Relaxed surfaces of PdSe2 (Pbca)

Miller indices refer to the conventional cell with roughly a = 5.7 Å, b = 5.8 Å, c = 7.7 Å. A slab's termination, or an adsorbate's site, needn't be the most stable one. Unless it was free, the lattice is the bulk crystal's, which may come from another functional.

A (001) slab (6 Pd and 12 Se atoms), relaxed in r2SCAN+rVV10:
18
Lattice="5.7723 0 0 0 5.8985 0 0 0 23.4305" pbc="T T F"
Se 0.65 0.69 7.131
Se 2.236 3.64 7.131
Pd 0.02 2.923 7.908
Pd 2.867 5.872 7.908
Se 3.528 2.232 8.568
Se 5.13 5.182 8.568
Se 0.645 2.25 10.993
Se 2.241 5.199 10.993
Pd 0 0 11.715
Pd 2.886 2.949 11.715
Se 3.531 0.7 12.437
Se 5.128 3.649 12.437
Se 0.642 0.717 14.862
Se 2.244 3.666 14.862
Pd 2.906 0.026 15.522
Pd 5.753 2.975 15.522
Se 3.536 2.259 16.299
Se 5.123 5.208 16.299

A (001) slab with Se6 beyond the crystal's formula (8 Pd and 22 Se atoms), relaxed in r2SCAN+rVV10:
30
Lattice="5.7723 0 0 0 11.7971 0 0 0 27.2834" pbc="T T F"
Se 5.657 5.662 7.494
Se 1.69 7.119 8.002
Se 3.652 6.059 9.013
Se 0.651 0.43 11.014
Se 2.234 3.344 11.01
Se 0.632 6.311 11.042
Se 2.246 9.277 11.015
Pd 2.898 5.609 11.731
Pd 0.031 2.654 11.838
Pd 0.036 8.557 11.812
Pd 2.865 11.502 11.806
Se 3.526 1.962 12.466
Se 5.142 4.91 12.53
Se 3.535 7.874 12.454
Se 5.134 10.819 12.451
Se 0.64 1.962 14.817
Se 2.256 4.91 14.753
Se 0.649 7.874 14.829
Se 2.248 10.819 14.832
Pd 2.917 2.654 15.445
Pd 2.922 8.557 15.471
Pd 5.752 11.502 15.477
Pd 0.012 5.609 15.553
Se 3.518 6.311 16.241
Se 3.537 0.43 16.269
Se 5.121 3.344 16.274
Se 5.132 9.277 16.268
Se 0.766 6.059 18.271
Se 4.576 7.119 19.282
Se 2.771 5.662 19.789

A (001) slab with Se14 beyond the crystal's formula (8 Pd and 30 Se atoms), relaxed in r2SCAN+rVV10:
38
Lattice="5.8985 0 0 0 11.5447 0 0 0 27.2834" pbc="T T F"
Se 3.568 2.488 6.911
Se 4.89 9.294 6.989
Se 5.119 4.072 7.401
Se 2.942 10.516 7.569
Se 3.75 5.874 8.365
Se 5.259 7.624 8.625
Se 3.336 0.904 8.805
Se 0.323 10.864 10.949
Se 3.276 3.562 11.007
Se 0.35 5.135 11.05
Se 3.252 9.26 11.03
Pd 5.518 2.898 11.74
Pd 2.563 11.515 11.705
Pd 2.573 5.76 11.839
Pd 5.512 8.664 11.798
Se 4.829 0.63 12.385
Se 1.87 2.227 12.41
Se 4.838 6.402 12.505
Se 1.863 8.016 12.514
Se 4.812 9.301 14.77
Se 1.889 10.915 14.778
Se 4.819 3.545 14.874
Se 1.88 5.143 14.898
Pd 5.522 0.012 15.445
Pd 2.569 2.874 15.543
Pd 2.563 8.653 15.486
Pd 5.513 5.802 15.578
Se 3.299 0.637 16.234
Se 0.327 2.21 16.277
Se 3.272 6.453 16.334
Se 0.302 8.057 16.254
Se 0.386 4.869 18.478
Se 2.309 9.693 18.659
Se 0.801 11.443 18.918
Se 5.891 6.801 19.715
Se 2.17 1.7 19.882
Se 1.941 8.023 20.295
Se 0.618 3.284 20.373

A (001) slab with H added as an adsorbate (1 H, 4 Pd and 8 Se atoms), relaxed in RPBE with the first 6 atoms held:
13
Lattice="5.7723 0 0 0 5.8985 0 0 0 19.6336" pbc="T T F"
Se 0.63 2.254 4.71
Se 2.256 5.203 4.71
Pd 0 0 5.475
Pd 2.886 2.949 5.475
Se 3.516 0.695 6.239
Se 5.142 3.645 6.239
H 1.368 4.505 9.811
Se 2.145 3.905 10.942
Se 0.708 0.889 11.344
Pd 2.951 0.156 12.03
Pd 0.042 3.075 12.145
Se 5.189 5.356 12.837
Se 3.89 2.064 13.269

A (001) slab with H added as an adsorbate (1 H, 4 Pd and 8 Se atoms), relaxed in RPBE with the first 6 atoms held:
13
Lattice="5.7723 0 0 0 5.8985 0 0 0 19.6336" pbc="T T F"
Se 0.63 2.254 4.71
Se 2.256 5.203 4.71
Pd 0 0 5.475
Pd 2.886 2.949 5.475
Se 3.516 0.695 6.239
Se 5.142 3.645 6.239
Se 2.18 3.481 11.001
Se 0.714 0.402 11.128
Pd 2.949 5.62 11.922
Pd 0.084 2.666 11.964
Se 5.198 4.927 12.677
Se 3.583 1.916 12.872
H 5.085 1.697 13.437
